Relaxed crystal structures

K3HoV2O8 (P-3m1), relaxed in r2SCAN:
{"group": "P-3m1", "cell": {"a": 5.9, "c": 7.507}, "sites": [["K", "1a", 0, 0, 0], ["K", "2d", "1/3", "2/3", 0.3181], ["Ho", "1b", 0, 0, 0.5], ["V", "2d", "1/3", "2/3", 0.76], ["O", "2d", "1/3", "2/3", 0.9791], ["O", "6i", 0.1746, 0.8254, 0.678]]}

VBO4 (P3121), relaxed in r2SCAN:
{"group": "P3_121", "cell": {"a": 4.817, "c": 10.592}, "sites": [["V", "3a", 0.4642, 0, "1/3"], ["B", "3b", 0.4667, 0, "5/6"], ["O", "6c", 0.4125, 0.2936, 0.3987], ["O", "6c", 0.4145, 0.2519, 0.884]]}

VBO4 (I-4), relaxed in PBEsol:
{"group": "I-4", "cell": {"a": 4.98, "c": 7.254}, "sites": [["V", "2a", 0, 0, 0], ["B", "2c", 0, 0.5, 0.25], ["O", "8g", 0.0705, 0.2708, 0.1344]]}

VB2AsO8 (P-4), relaxed in r2SCAN:
{"group": "P-4", "cell": {"a": 4.576, "c": 7.019}, "sites": [["V", "1a", 0, 0, 0], ["As", "1d", 0.5, 0.5, 0.5], ["B", "2g", 0, 0.5, 0.2581], ["O", "4h", 0.1341, 0.2751, 0.1389], ["O", "4h", 0.6488, 0.7748, 0.6276]]}

VBO4 (P-43n), relaxed in r2SCAN:
{"group": "P-43n", "cell": {"a": 8.585}, "sites": [["V", "6d", 0.25, 0, 0.5], ["B", "6c", 0.25, 0.5, 0], ["O", "24i", 0.1336, 0.1543, 0.4558]]}

VBO4 (C2221), relaxed in r2SCAN:
{"group": "C222_1", "cell": {"a": 6.978, "b": 6.954, "c": 6.757}, "sites": [["V", "4b", 0, 0.1988, 0.25], ["B", "4a", 0.3012, 0, 0], ["O", "8c", 0.1832, 0.0565, 0.1679], ["O", "8c", 0.4237, 0.1608, 0.9397]]}

VBO4 (P21), relaxed in r2SCAN:
{"group": "P2_1", "cell": {"a": 4.862, "b": 7.017, "c": 4.881, "beta": 89.94}, "sites": [["V", "2a", 0.2214, 0.25, 0.786], ["B", "2a", 0.2797, 0.001, 0.2839], ["O", "2a", 0.1697, 0.1431, 0.0977], ["O", "2a", 0.0809, 0.8464, 0.3203], ["O", "2a", 0.5371, 0.9249, 0.1772], ["O", "2a", 0.332, 0.0884, 0.553]]}

VBO4 (P2/c), relaxed in r2SCAN:
{"group": "P2/c", "cell": {"a": 10.512, "b": 4.808, "c": 8.425, "beta": 89.83}, "sites": [["V", "2e", 0, 0.9464, 0.25], ["B", "2f", 0.5, 0.5495, 0.25], ["B", "4g", 0.1677, 0.2494, 0.0153], ["V", "4g", 0.6664, 0.7465, 0.5167], ["O", "4g", 0.2749, 0.0783, 0.9644], ["O", "4g", 0.7876, 0.5354, 0.4612], ["O", "4g", 0.1146, 0.1507, 0.1653], ["O", "4g", 0.602, 0.6306, 0.6902], ["O", "4g", 0.0687, 0.2536, 0.8928], ["O", "4g", 0.5509, 0.7284, 0.375]]}
